Relaxed structures: R-3c LaAlO3(10-14) on C2/c Nb2O5(100)

2 cells of LaAlO3(10-14) on 3 of Nb2O5(100), with [1-210] along [001]; the film is strained by +3.6% and −3.4% in the plane and +0.5% along its normal. The learned potential PET-MAD placed the film on the substrate, for up to three pairs of terminations. DFT then relaxed up to 6 Å on each side of the interface, with the rest of the substrate held and the rest of the film rigid, and the same atoms of each slab alone.

The interface (28 Al, 28 La, 36 Nb and 174 O atoms), relaxed in r2SCAN+rVV10:
266
Lattice="0 5.5447 0 -14.6041 0 0 0 0 50.4" pbc="T T F"
O -9.876 2.349 6.612
O -5.008 2.349 6.612
O -0.14 2.349 6.612
O -14.463 5.122 6.616
O -9.595 5.122 6.616
O -4.726 5.122 6.616
Nb -10.822 0.767 7.414
Nb -5.954 0.767 7.414
Nb -1.086 0.767 7.414
O -12.273 2.125 7.398
O -7.405 2.125 7.398
O -2.537 2.125 7.398
Nb -13.527 3.539 7.413
Nb -8.659 3.539 7.413
Nb -3.791 3.539 7.413
O -12.067 4.896 7.395
O -7.199 4.896 7.395
O -2.331 4.896 7.395
O -10.251 0.87 9.204
O -5.383 0.87 9.204
O -0.515 0.87 9.204
O -14.091 3.641 9.205
O -9.223 3.641 9.205
O -4.355 3.641 9.205
O -12.452 0.005 10.541
O -7.584 0.005 10.541
O -2.716 0.005 10.541
O -11.89 2.777 10.541
O -7.022 2.777 10.541
O -2.154 2.777 10.541
Nb -10.919 1.32 10.942
Nb -6.051 1.32 10.942
Nb -1.183 1.32 10.942
Nb -13.42 4.093 10.942
Nb -8.552 4.093 10.942
Nb -3.684 4.093 10.942
O -14.252 2.2 11.748
O -9.384 2.2 11.748
O -4.516 2.2 11.748
O -10.088 4.972 11.748
O -5.22 4.972 11.748
O -0.352 4.972 11.748
O -11.818 1.142 12.839
O -6.95 1.142 12.839
O -2.082 1.142 12.839
O -12.522 3.915 12.839
O -7.654 3.915 12.839
O -2.786 3.915 12.839
Nb -13.345 2.033 13.655
Nb -8.477 2.033 13.655
Nb -3.609 2.033 13.655
Nb -10.995 4.805 13.655
Nb -6.127 4.805 13.655
Nb -1.259 4.805 13.655
O -14.328 0.571 14.037
O -9.46 0.571 14.037
O -4.592 0.571 14.037
O -10.012 3.344 14.037
O -5.144 3.344 14.037
O -0.276 3.344 14.037
O -12.656 2.5 15.377
O -7.788 2.5 15.377
O -2.92 2.5 15.377
O -11.684 5.272 15.377
O -6.816 5.272 15.377
O -1.948 5.272 15.377
O -10.012 1.657 16.716
O -5.144 1.657 16.716
O -0.276 1.657 16.716
O -14.328 4.429 16.716
O -9.46 4.429 16.716
O -4.592 4.429 16.716
Nb -10.995 0.195 17.098
Nb -6.127 0.195 17.098
Nb -1.259 0.195 17.098
Nb -13.345 2.967 17.098
Nb -8.477 2.967 17.098
Nb -3.609 2.967 17.098
O -12.522 1.086 17.914
O -7.654 1.086 17.914
O -2.786 1.086 17.914
O -11.818 3.858 17.914
O -6.95 3.858 17.914
O -2.082 3.858 17.914
O -10.111 0.006 19.045
O -5.234 0.051 18.98
O -9.365 2.808 19.012
O -4.504 2.841 18.974
O -0.362 0.029 19.065
O -14.261 2.788 19.072
Nb -3.663 0.939 19.732
Nb -6.071 3.704 19.745
Nb -8.556 0.925 19.795
Nb -13.409 0.931 19.907
Nb -10.891 3.698 19.896
Nb -1.173 3.709 19.887
O -6.925 2.202 20.128
O -11.88 2.194 20.177
O -2.185 2.213 20.229
O -12.454 4.969 20.222
O -7.61 4.962 20.197
O -2.793 4.984 20.158
O -4.538 1.509 21.41
O -8.956 1.492 21.488
O -5.507 4.268 21.565
O -13.871 1.24 21.741
O -10.388 3.935 21.679
O -0.764 4.075 21.661
O -2.744 5.444 22.781
Nb -3.947 1.363 23.136
O -10.301 0.481 23.165
O -7.841 3.176 23.274
Nb -6.169 4.177 23.261
Nb -8.71 1.45 23.448
O -11.883 2.548 23.53
Nb -1.476 4.289 23.533
Nb -13.503 1.551 23.626
O -2.588 2.525 23.623
Nb -10.96 4.31 23.562
O -7.48 0.149 23.803
O -5.25 2.725 23.886
O -14.573 2.998 23.905
O -0.402 0.181 24.129
O -4.896 5.465 24.107
O -12.456 5.189 24.171
O -9.953 4.316 25.206
O -9.366 1.683 25.278
O -2.281 4.494 25.44
O -13.331 1.503 25.675
O -6.071 1.29 25.943
La -7.838 0.208 26.64
La -4.188 0.218 26.598
La -0.485 0.211 26.63
La -11.38 0.368 26.557
Al -9.599 3.039 26.565
O -7.72 3.337 26.644
O -4.157 2.954 26.657
O -11.46 2.845 26.774
Al -5.977 2.831 26.837
Al -13.287 2.91 26.831
Al -2.339 3.186 26.761
O -0.489 3.193 26.763
O -2.256 1.535 27.734
O -13.155 4.601 27.734
O -9.474 1.64 27.942
O -5.817 4.579 27.87
O -9.735 4.416 27.994
O -2.443 4.351 28.157
O -13.392 1.813 28.261
O -6.081 1.891 28.376
O -0.502 0.099 29.328
Al -9.623 0.296 29.334
O -11.448 0.457 29.343
La -11.396 3.051 29.329
O -7.799 0.078 29.367
Al -13.273 0.313 29.366
Al -5.976 0.307 29.394
Al -2.331 0.269 29.352
O -4.141 0.478 29.399
La -4.164 3.043 29.409
La -7.845 3.115 29.389
La -0.504 3.091 29.412
O -2.191 1.753 30.601
O -13.176 4.339 30.58
O -5.862 4.344 30.628
O -9.515 1.724 30.651
O -9.753 4.492 30.749
O -13.412 1.548 30.838
O -2.428 4.523 30.8
O -6.105 1.535 30.876
O -11.461 2.861 32.05
O -4.159 2.861 32.05
La -11.461 0.306 32.062
La -7.809 0.256 32.064
La -4.159 0.306 32.062
La -0.507 0.256 32.064
Al -13.284 3.052 32.063
Al -9.633 3.053 32.063
Al -5.982 3.052 32.063
Al -2.331 3.053 32.063
O -7.806 3.243 32.073
O -0.504 3.243 32.073
O -9.523 1.608 33.346
O -2.221 1.608 33.346
O -13.156 4.499 33.347
O -5.854 4.499 33.347
O -13.399 1.723 33.463
O -6.098 1.723 33.463
O -9.766 4.376 33.465
O -2.463 4.376 33.465
O -7.817 0.089 34.734
O -0.515 0.089 34.734
Al -13.291 0.28 34.748
Al -9.64 0.28 34.748
Al -5.989 0.28 34.748
Al -2.338 0.28 34.748
La -11.467 3.029 34.748
La -4.165 3.029 34.748
La -7.816 3.079 34.747
La -0.514 3.079 34.747
O -11.464 0.471 34.757
O -4.162 0.471 34.757
O -9.512 1.727 36.031
O -2.21 1.727 36.031
O -13.181 4.381 36.031
O -5.879 4.381 36.031
O -13.424 1.603 36.149
O -6.121 1.603 36.149
O -9.755 4.495 36.147
O -2.453 4.495 36.147
La -11.474 0.306 37.431
La -7.823 0.256 37.433
La -4.172 0.306 37.431
La -0.521 0.256 37.433
O -11.475 2.861 37.419
O -4.173 2.861 37.419
Al -13.298 3.052 37.432
Al -9.647 3.053 37.432
Al -5.996 3.052 37.432
Al -2.345 3.053 37.432
O -7.82 3.243 37.442
O -0.518 3.243 37.442
O -9.55 1.563 38.66
O -2.247 1.563 38.66
O -13.186 4.539 38.663
O -5.884 4.539 38.663
O -13.398 1.755 38.872
O -6.096 1.755 38.872
O -9.758 4.348 38.872
O -2.456 4.348 38.872
O -7.828 0.131 40.114
O -0.526 0.131 40.114
Al -13.302 0.274 40.118
Al -9.652 0.284 40.119
Al -6 0.274 40.118
Al -2.35 0.284 40.119
O -11.479 0.426 40.129
O -4.177 0.426 40.129
La -11.481 3.021 40.105
La -4.179 3.021 40.105
La -7.829 3.085 40.101
La -0.527 3.085 40.101
O -9.572 1.797 41.246
O -2.27 1.797 41.246
O -13.234 4.305 41.245
O -5.932 4.305 41.245
O -13.378 1.591 41.669
O -6.076 1.591 41.669
O -9.721 4.512 41.67
O -2.418 4.512 41.67
La -11.494 0.312 42.838
La -7.842 0.251 42.842
La -4.192 0.312 42.838
La -0.54 0.251 42.842
Al -9.646 2.796 42.764
Al -2.344 2.796 42.764
Al -13.3 3.307 42.766
Al -5.998 3.307 42.766
O -11.49 2.965 42.902
O -4.188 2.965 42.902
O -7.839 3.136 42.912
O -0.537 3.136 42.912
O -9.625 1.287 43.825
O -2.323 1.287 43.825
O -13.273 4.814 43.826
O -5.971 4.814 43.826

The strained slab of R-3c LaAlO3(10-14) alone (28 Al, 28 La and 84 O atoms), relaxed in r2SCAN+rVV10:
140
Lattice="0 5.5447 0 -14.6041 0 0 0 0 32" pbc="T T F"
O -13.297 1.294 6.913
O -5.995 1.294 6.913
O -9.643 4.798 6.913
O -2.341 4.797 6.913
O -11.431 2.96 7.841
O -4.13 2.961 7.842
O -7.781 3.128 7.85
La -7.778 0.246 7.889
La -0.476 0.246 7.889
La -11.429 0.301 7.887
La -4.127 0.3 7.886
O -0.479 3.128 7.851
Al -13.271 2.79 7.974
Al -5.97 2.79 7.974
Al -9.623 3.301 7.974
Al -2.321 3.3 7.974
O -9.546 1.579 9.059
O -2.244 1.579 9.057
O -13.19 4.51 9.056
O -5.889 4.51 9.056
O -13.339 1.793 9.492
O -6.038 1.793 9.492
O -9.696 4.297 9.492
O -2.394 4.297 9.492
O -7.792 0.118 10.603
O -0.49 0.118 10.602
Al -13.271 0.281 10.622
Al -9.618 0.264 10.622
Al -5.969 0.281 10.622
Al -2.316 0.264 10.622
O -11.443 0.425 10.618
O -4.141 0.425 10.618
La -11.443 3.02 10.631
La -4.141 3.02 10.631
La -7.792 3.07 10.629
La -0.489 3.07 10.629
O -9.508 1.75 11.862
O -2.206 1.75 11.862
O -13.171 4.338 11.861
O -5.869 4.338 11.861
O -13.391 1.554 12.079
O -6.089 1.554 12.079
O -9.727 4.535 12.081
O -2.424 4.535 12.081
La -7.8 0.247 13.317
La -0.498 0.247 13.317
La -11.452 0.297 13.315
La -4.15 0.297 13.315
O -11.452 2.852 13.302
O -4.15 2.852 13.302
Al -13.275 3.043 13.316
Al -9.624 3.044 13.316
Al -5.973 3.043 13.316
Al -2.322 3.044 13.316
O -7.797 3.234 13.326
O -0.495 3.234 13.326
O -9.514 1.599 14.599
O -2.212 1.599 14.599
O -13.147 4.49 14.6
O -5.845 4.49 14.6
O -13.391 1.714 14.715
O -6.089 1.714 14.715
O -9.757 4.367 14.718
O -2.455 4.367 14.718
O -7.808 0.08 15.987
O -0.506 0.08 15.987
Al -13.282 0.271 16
Al -9.631 0.271 16
Al -5.98 0.271 16
Al -2.329 0.271 16
O -11.455 0.462 16.01
O -4.153 0.462 16.01
La -11.458 3.019 16.001
La -4.156 3.019 16.001
La -7.807 3.07 15.999
La -0.505 3.07 15.999
O -9.503 1.718 17.284
O -2.201 1.718 17.284
O -13.172 4.372 17.283
O -5.87 4.372 17.283
O -13.415 1.594 17.402
O -6.112 1.594 17.402
O -9.746 4.486 17.4
O -2.444 4.486 17.4
La -7.814 0.247 18.685
La -0.512 0.247 18.685
La -11.465 0.297 18.684
La -4.163 0.297 18.684
O -11.466 2.852 18.671
O -4.164 2.852 18.671
Al -13.289 3.043 18.685
Al -9.638 3.044 18.684
Al -5.987 3.043 18.685
Al -2.336 3.044 18.684
O -7.811 3.234 18.694
O -0.509 3.234 18.694
O -9.541 1.554 19.913
O -2.238 1.554 19.913
O -13.177 4.53 19.915
O -5.875 4.53 19.915
O -13.389 1.746 20.125
O -6.087 1.746 20.125
O -9.749 4.339 20.125
O -2.447 4.339 20.125
O -7.819 0.122 21.367
O -0.517 0.122 21.367
Al -13.293 0.265 21.371
Al -9.643 0.275 21.372
Al -5.991 0.265 21.371
Al -2.341 0.275 21.372
O -11.47 0.417 21.382
O -4.168 0.417 21.382
La -11.472 3.012 21.358
La -4.17 3.012 21.358
La -7.82 3.076 21.354
La -0.518 3.076 21.354
O -9.563 1.788 22.498
O -2.261 1.788 22.498
O -13.225 4.296 22.498
O -5.923 4.296 22.498
O -13.369 1.582 22.922
O -6.067 1.582 22.922
O -9.711 4.503 22.922
O -2.409 4.503 22.922
Al -9.637 2.787 24.017
Al -2.335 2.787 24.017
Al -13.291 3.298 24.018
Al -5.989 3.298 24.018
La -7.833 0.242 24.094
La -0.531 0.242 24.094
La -11.485 0.303 24.09
La -4.183 0.303 24.09
O -11.481 2.956 24.154
O -4.179 2.956 24.154
O -7.83 3.127 24.164
O -0.528 3.127 24.164
O -9.616 1.278 25.078
O -2.314 1.278 25.078
O -13.264 4.805 25.078
O -5.962 4.805 25.078

The interface (28 Al, 28 La, 36 Nb and 174 O atoms), relaxed in r2SCAN+rVV10:
266
Lattice="0 5.5447 0 -14.6041 0 0 0 0 50.4" pbc="T T F"
O -9.876 2.349 6.634
O -5.008 2.349 6.634
O -0.14 2.349 6.634
O -14.463 5.122 6.637
O -9.595 5.122 6.637
O -4.726 5.122 6.637
Nb -10.822 0.767 7.435
Nb -5.954 0.767 7.435
Nb -1.086 0.767 7.435
O -12.273 2.125 7.419
O -7.405 2.125 7.419
O -2.537 2.125 7.419
Nb -13.527 3.539 7.434
Nb -8.659 3.539 7.434
Nb -3.791 3.539 7.434
O -12.067 4.896 7.417
O -7.199 4.896 7.417
O -2.331 4.896 7.417
O -10.251 0.87 9.226
O -5.383 0.87 9.226
O -0.515 0.87 9.226
O -14.091 3.641 9.227
O -9.223 3.641 9.227
O -4.355 3.641 9.227
O -12.452 0.005 10.563
O -7.584 0.005 10.563
O -2.716 0.005 10.563
O -11.89 2.777 10.562
O -7.022 2.777 10.562
O -2.154 2.777 10.562
Nb -10.919 1.32 10.964
Nb -6.051 1.32 10.964
Nb -1.183 1.32 10.964
Nb -13.42 4.093 10.964
Nb -8.552 4.093 10.964
Nb -3.684 4.093 10.964
O -14.252 2.2 11.769
O -9.384 2.2 11.769
O -4.516 2.2 11.769
O -10.088 4.972 11.769
O -5.22 4.972 11.769
O -0.352 4.972 11.769
O -11.818 1.142 12.861
O -6.95 1.142 12.861
O -2.082 1.142 12.861
O -12.522 3.915 12.861
O -7.654 3.915 12.861
O -2.786 3.915 12.861
Nb -13.345 2.033 13.677
Nb -8.477 2.033 13.677
Nb -3.609 2.033 13.677
Nb -10.995 4.805 13.677
Nb -6.127 4.805 13.677
Nb -1.259 4.805 13.677
O -14.328 0.571 14.059
O -9.46 0.571 14.059
O -4.592 0.571 14.059
O -10.012 3.344 14.059
O -5.144 3.344 14.059
O -0.276 3.344 14.059
O -12.656 2.5 15.398
O -7.788 2.5 15.398
O -2.92 2.5 15.398
O -11.684 5.272 15.398
O -6.816 5.272 15.398
O -1.948 5.272 15.398
O -10.012 1.657 16.738
O -5.144 1.657 16.738
O -0.276 1.657 16.738
O -14.328 4.429 16.738
O -9.46 4.429 16.738
O -4.592 4.429 16.738
Nb -10.995 0.195 17.12
Nb -6.127 0.195 17.12
Nb -1.259 0.195 17.12
Nb -13.345 2.967 17.12
Nb -8.477 2.967 17.12
Nb -3.609 2.967 17.12
O -12.522 1.086 17.935
O -7.654 1.086 17.935
O -2.786 1.086 17.935
O -11.818 3.858 17.935
O -6.95 3.858 17.935
O -2.082 3.858 17.935
O -10.088 0.035 19.029
O -0.369 0.029 19.041
O -5.23 0.051 19.032
O -9.368 2.805 19.028
O -4.521 2.783 19.024
O -14.253 2.805 19.073
Nb -10.931 3.687 19.799
Nb -6.084 3.691 19.752
Nb -13.425 0.909 19.858
Nb -8.593 0.936 19.921
Nb -3.705 0.94 19.881
Nb -1.183 3.729 19.871
O -11.852 2.204 20.218
O -7.007 2.225 20.244
O -12.473 4.941 20.174
O -2.759 4.991 20.157
O -2.166 2.253 20.267
O -7.58 5.002 20.265
O -5.242 4.113 21.444
O -10.315 4.248 21.548
O -13.866 1.172 21.631
O -9.23 1.42 21.602
O -0.724 4.331 21.634
O -4.232 1.19 21.71
O -7.161 0.368 22.926
O -7.816 3.351 23.092
Nb -6.099 4.143 23.078
O -0.723 2.26 23.232
O -12.53 3.061 23.263
Nb -10.893 4.338 23.307
Nb -1.398 3.95 23.407
Nb -8.429 1.542 23.47
Nb -13.515 1.583 23.51
O -3.054 3.107 23.549
Nb -3.935 1.351 23.605
O -12.443 0.027 23.84
O -2.398 0.193 23.838
O -5.511 2.507 23.774
O -9.661 0.089 24.083
O -10.114 2.951 24.115
O -5.086 5.261 24.267
O -0.461 4.28 25.088
O -14.352 1.564 25.327
O -7.687 1.589 25.359
O -3.884 1.506 25.625
O -11.188 1.305 25.898
La -1.876 0.355 26.415
Al -0.123 3.018 26.501
O -5.731 3.291 26.539
La -9.36 0.251 26.635
La -5.665 0.262 26.623
O -12.873 3.333 26.628
La -12.957 0.182 26.674
O -2.014 2.845 26.677
Al -7.521 2.885 26.724
Al -3.872 2.944 26.741
O -9.332 3.137 26.733
Al -11.14 2.846 26.797
O -3.726 4.609 27.629
O -0.038 1.676 27.923
O -0.299 4.445 27.93
O -11.052 4.591 27.92
O -7.381 1.619 27.989
O -7.542 4.426 27.952
O -4.062 1.844 28.172
O -11.225 1.889 28.332
O -5.654 0.083 29.33
Al -7.488 0.304 29.337
Al -0.208 0.335 29.295
Al -3.84 0.354 29.326
O -2.035 0.51 29.253
La -1.965 3.079 29.26
O -12.986 0.122 29.378
Al -11.149 0.324 29.385
O -9.308 0.458 29.37
La -13.01 3.135 29.353
La -9.327 3.1 29.367
La -5.699 3.129 29.396
O -3.709 4.374 30.539
O -7.362 1.733 30.646
O -0.111 1.753 30.621
O -11.028 4.378 30.621
O -7.606 4.501 30.715
O -0.354 4.518 30.696
O -11.258 1.571 30.841
O -3.971 1.594 30.784
La -12.982 0.286 32.029
La -9.33 0.336 32.031
La -5.68 0.286 32.029
La -2.028 0.336 32.031
O -9.327 2.893 32.04
O -2.025 2.893 32.04
Al -11.155 3.084 32.03
Al -7.503 3.085 32.03
Al -3.852 3.084 32.03
Al -0.201 3.085 32.03
O -12.982 3.276 32.017
O -5.68 3.276 32.017
O -7.375 1.637 33.314
O -0.073 1.637 33.314
O -11.044 4.528 33.313
O -3.742 4.528 33.313
O -11.287 1.761 33.432
O -3.985 1.761 33.432
O -7.619 4.414 33.43
O -0.317 4.414 33.43
O -12.985 0.121 34.724
O -5.683 0.121 34.724
Al -11.161 0.312 34.714
Al -7.51 0.312 34.714
Al -3.859 0.312 34.714
Al -0.208 0.312 34.714
O -9.338 0.503 34.701
O -2.036 0.503 34.701
La -12.988 3.108 34.715
La -9.338 3.058 34.714
La -5.686 3.108 34.715
La -2.035 3.058 34.714
O -7.4 1.756 35.997
O -0.098 1.756 35.997
O -11.033 4.41 35.998
O -3.731 4.41 35.998
O -11.277 1.641 36.114
O -3.975 1.641 36.114
O -7.643 4.533 36.116
O -0.341 4.533 36.116
La -12.996 0.286 37.398
La -9.344 0.336 37.4
La -5.694 0.286 37.398
La -2.042 0.336 37.4
O -9.341 2.893 37.409
O -2.039 2.893 37.409
Al -11.168 3.084 37.399
Al -7.517 3.085 37.399
Al -3.866 3.084 37.399
Al -0.215 3.085 37.399
O -12.996 3.276 37.386
O -5.694 3.276 37.386
O -7.407 1.621 38.655
O -0.105 1.621 38.655
O -11.278 1.703 38.732
O -3.976 1.703 38.732
O -11.059 4.484 38.727
O -3.757 4.484 38.727
O -7.629 4.408 38.804
O -0.327 4.408 38.804
O -12.995 0.137 40.073
O -5.694 0.137 40.073
Al -11.174 0.323 40.08
Al -7.515 0.31 40.079
Al -3.872 0.323 40.08
Al -0.213 0.31 40.079
O -9.343 0.432 40.114
O -2.041 0.432 40.114
La -12.993 3.141 40.056
La -9.36 3.105 40.099
La -5.691 3.141 40.056
La -2.058 3.105 40.099
O -11.265 1.755 41.309
O -7.427 1.795 41.263
O -3.963 1.755 41.309
O -0.125 1.795 41.263
O -11.12 4.447 41.495
O -3.818 4.447 41.495
O -7.566 4.473 41.556
O -0.264 4.473 41.556
La -12.996 0.261 42.783
La -9.351 0.29 42.808
La -5.694 0.261 42.783
La -2.049 0.29 42.808
Al -11.187 2.816 42.78
Al -7.505 2.837 42.758
Al -3.885 2.816 42.78
Al -0.203 2.837 42.758
O -9.353 3.161 42.942
O -2.05 3.161 42.942
O -12.989 3.283 42.998
O -5.687 3.283 42.998
O -11.185 1.278 43.805
O -7.511 1.29 43.768
O -3.883 1.278 43.805
O -0.209 1.29 43.768

The strained slab of R-3c LaAlO3(10-14) alone (28 Al, 28 La and 84 O atoms), relaxed in r2SCAN+rVV10:
140
Lattice="0 5.5447 0 -14.6041 0 0 0 0 32" pbc="T T F"
O -11.164 1.311 6.942
O -7.488 1.299 6.902
O -3.863 1.312 6.942
O -0.185 1.3 6.902
O -12.984 3.29 7.719
O -5.683 3.29 7.72
O -9.321 3.145 7.797
O -2.018 3.141 7.8
La -12.98 0.268 7.902
La -9.322 0.295 7.868
La -5.678 0.268 7.903
La -2.02 0.299 7.868
Al -7.481 2.821 7.938
Al -0.178 2.822 7.939
Al -11.172 2.843 7.96
Al -3.871 2.844 7.961
O -11.105 4.48 9.14
O -3.803 4.48 9.138
O -7.551 4.449 9.196
O -0.248 4.449 9.194
O -11.267 1.8 9.449
O -7.385 1.755 9.4
O -3.966 1.8 9.449
O -0.081 1.755 9.399
O -12.978 0.122 10.649
O -5.676 0.123 10.648
Al -11.156 0.315 10.628
Al -7.5 0.327 10.627
Al -3.855 0.315 10.628
Al -0.197 0.328 10.627
O -2.028 0.45 10.569
O -9.33 0.45 10.572
La -9.317 3.107 10.601
La -2.014 3.108 10.599
La -12.985 3.139 10.654
La -5.684 3.139 10.654
O -11.022 4.407 11.897
O -3.719 4.407 11.896
O -7.401 1.705 11.979
O -0.099 1.705 11.979
O -7.636 4.487 11.974
O -0.334 4.487 11.973
O -11.257 1.621 12.059
O -3.954 1.62 12.059
La -12.983 0.293 13.317
La -9.332 0.344 13.318
La -5.681 0.293 13.317
La -2.03 0.344 13.318
O -9.328 2.901 13.327
O -2.026 2.901 13.327
Al -11.156 3.092 13.317
Al -7.505 3.092 13.317
Al -3.854 3.092 13.317
Al -0.203 3.092 13.317
O -12.983 3.283 13.304
O -5.681 3.283 13.304
O -7.376 1.645 14.601
O -0.074 1.645 14.601
O -11.046 4.536 14.6
O -3.743 4.536 14.6
O -11.288 1.769 14.719
O -3.986 1.769 14.719
O -7.62 4.421 14.717
O -0.318 4.421 14.717
O -12.986 0.129 16.012
O -5.684 0.129 16.012
Al -11.162 0.32 16.002
Al -7.512 0.32 16.002
Al -3.86 0.32 16.002
Al -0.21 0.32 16.002
O -9.339 0.511 15.989
O -2.037 0.511 15.989
La -12.989 3.116 16.003
La -9.339 3.066 16.001
La -5.687 3.116 16.003
La -2.037 3.066 16.001
O -7.401 1.764 17.285
O -0.099 1.764 17.285
O -11.034 4.418 17.286
O -3.732 4.418 17.286
O -11.278 1.649 17.401
O -3.976 1.649 17.401
O -7.644 4.541 17.404
O -0.342 4.541 17.404
La -12.997 0.293 18.686
La -9.345 0.344 18.687
La -5.695 0.293 18.686
La -2.043 0.344 18.687
O -9.342 2.901 18.696
O -2.04 2.901 18.696
Al -11.169 3.092 18.686
Al -7.518 3.092 18.686
Al -3.867 3.092 18.686
Al -0.216 3.092 18.686
O -12.997 3.283 18.673
O -5.695 3.283 18.673
O -7.408 1.628 19.942
O -0.106 1.628 19.942
O -11.279 1.71 20.02
O -3.977 1.71 20.02
O -11.06 4.492 20.014
O -3.758 4.492 20.014
O -7.63 4.415 20.091
O -0.328 4.415 20.091
La -12.994 3.149 21.343
La -5.692 3.149 21.343
O -12.997 0.145 21.36
O -5.695 0.145 21.36
Al -11.175 0.33 21.367
Al -7.516 0.318 21.366
Al -3.873 0.33 21.367
Al -0.214 0.318 21.366
O -9.344 0.44 21.401
O -2.042 0.44 21.401
La -9.361 3.112 21.386
La -2.059 3.112 21.386
O -11.266 1.763 22.597
O -7.428 1.803 22.551
O -3.964 1.763 22.597
O -0.126 1.803 22.551
O -11.121 4.455 22.782
O -7.567 4.48 22.844
O -3.819 4.455 22.782
O -0.265 4.48 22.844
Al -7.506 2.845 24.045
Al -0.204 2.845 24.045
La -12.997 0.269 24.071
La -9.352 0.298 24.095
La -5.695 0.269 24.071
La -2.05 0.298 24.095
Al -11.188 2.823 24.067
Al -3.886 2.823 24.067
O -9.354 3.169 24.23
O -2.052 3.169 24.23
O -12.99 3.29 24.286
O -5.688 3.29 24.286
O -11.186 1.286 25.092
O -7.512 1.298 25.056
O -3.884 1.286 25.092
O -0.21 1.298 25.056
